Relaxed surfaces of CoZn3 (Pm-3m)

Miller indices refer to the conventional cell with roughly a = 3.7 Å. A slab's termination, or an adsorbate's site, needn't be the most stable one. Unless it was free, the lattice is the bulk crystal's, which may come from another functional.

A (111) slab (4 Co and 12 Zn atoms), relaxed in RPBE:
16
Lattice="5.3519 0 0 -2.6759 4.6349 0 0 0 20.5747" pbc="T T F"
Zn -1.337 2.318 6.864
Zn 1.337 2.318 6.864
Zn 0 4.633 6.864
Co 0 0 7.231
Zn 1.359 0.784 9.202
Zn 3.993 0.784 9.202
Co 0 3.09 9.166
Zn 2.676 3.066 9.202
Co 2.676 1.545 11.41
Zn 0 1.569 11.372
Zn -1.317 3.851 11.372
Zn 1.317 3.851 11.372
Co 0 0 13.343
Zn 2.676 0.002 13.71
Zn 1.339 2.317 13.71
Zn 4.013 2.317 13.71

A (111) slab with H added as an adsorbate (12 Co, 1 H and 36 Zn atoms, net moment 0.8 μB), relaxed in RPBE with the first 24 atoms held:
49
Lattice="0 9.2698 0 -8.0278 4.6349 0 0 0 20.5747" pbc="T T F"
Zn -4.015 2.318 5.614
Zn -1.337 2.318 5.614
Zn -5.352 4.633 5.614
Zn 0 4.633 5.614
Zn -6.691 6.953 5.614
Zn -4.013 6.953 5.614
Zn -1.339 6.953 5.614
Zn -2.676 9.268 5.614
Zn -6.689 11.588 5.614
Co 0 0 5.981
Co -2.676 4.635 5.981
Co -5.352 9.27 5.981
Co -5.352 3.09 7.916
Co 0 3.09 7.916
Co -2.676 7.725 7.916
Zn -1.359 0.784 7.952
Zn -2.676 3.066 7.952
Zn -6.669 5.419 7.952
Zn -4.035 5.419 7.952
Zn -1.317 5.419 7.952
Zn -5.352 7.701 7.952
Zn 0 7.701 7.952
Zn -6.711 10.054 7.952
Zn -3.993 10.054 7.952
Zn 0 1.577 10.107
Zn -6.665 3.85 10.109
Zn -4.028 3.845 10.114
Zn -1.314 3.862 10.114
Zn -2.687 6.205 10.113
Zn -6.714 8.497 10.114
Zn -4 8.479 10.114
Zn -1.363 8.485 10.109
Zn -5.341 10.84 10.113
Co -2.666 1.541 10.177
Co -5.362 6.176 10.177
Co 0 6.192 10.178
Co 0 0.005 12.091
Co -2.676 4.641 12.083
Co -5.351 9.276 12.083
Zn -1.339 2.324 12.438
Zn -5.351 4.642 12.438
Zn -6.689 6.959 12.438
Zn -1.341 6.951 12.437
Zn -2.677 9.277 12.438
Zn -6.687 11.586 12.437
Zn -4.017 2.326 12.468
Zn 0 4.634 12.467
Zn -4.011 6.961 12.468
H 0 0.01 13.6

A (111) slab with CH3 added as an adsorbate (1 C, 12 Co, 3 H and 36 Zn atoms, net moment 0.8 μB), relaxed in RPBE with the first 24 atoms held:
52
Lattice="0 9.2698 0 -8.0278 4.6349 0 0 0 20.5747" pbc="T T F"
Zn -4.015 2.318 5.614
Zn -1.337 2.318 5.614
Zn -5.352 4.633 5.614
Zn 0 4.633 5.614
Zn -6.691 6.953 5.614
Zn -4.013 6.953 5.614
Zn -1.339 6.953 5.614
Zn -2.676 9.268 5.614
Zn -6.689 11.588 5.614
Co 0 0 5.981
Co -2.676 4.635 5.981
Co -5.352 9.27 5.981
Co -5.352 3.09 7.916
Co 0 3.09 7.916
Co -2.676 7.725 7.916
Zn -1.359 0.784 7.952
Zn -2.676 3.066 7.952
Zn -6.669 5.419 7.952
Zn -4.035 5.419 7.952
Zn -1.317 5.419 7.952
Zn -5.352 7.701 7.952
Zn 0 7.701 7.952
Zn -6.711 10.054 7.952
Zn -3.993 10.054 7.952
Zn -4.037 3.846 10.099
Zn -1.312 3.851 10.099
Zn -2.679 6.208 10.099
Zn -6.716 8.485 10.099
Zn -3.991 8.481 10.099
Zn -5.349 10.843 10.099
Co -2.676 1.545 10.169
Zn 0 1.548 10.151
Zn -6.687 3.861 10.151
Co -5.352 6.18 10.169
Co 0 6.18 10.169
Zn -1.34 8.496 10.151
Co -2.676 4.635 12.059
Co -5.352 9.27 12.059
Co 0 0 12.255
Zn -1.36 2.354 12.407
Zn -5.309 4.636 12.407
Zn -1.358 6.915 12.407
Zn -6.668 6.988 12.407
Zn -2.718 9.271 12.407
Zn -6.67 11.55 12.407
Zn -4.019 2.32 12.463
Zn 0 4.63 12.463
Zn -4.009 6.955 12.463
C 0 0 14.328
H -7.142 5.149 14.729
H -0.888 9.78 14.729
H -8.026 12.881 14.729
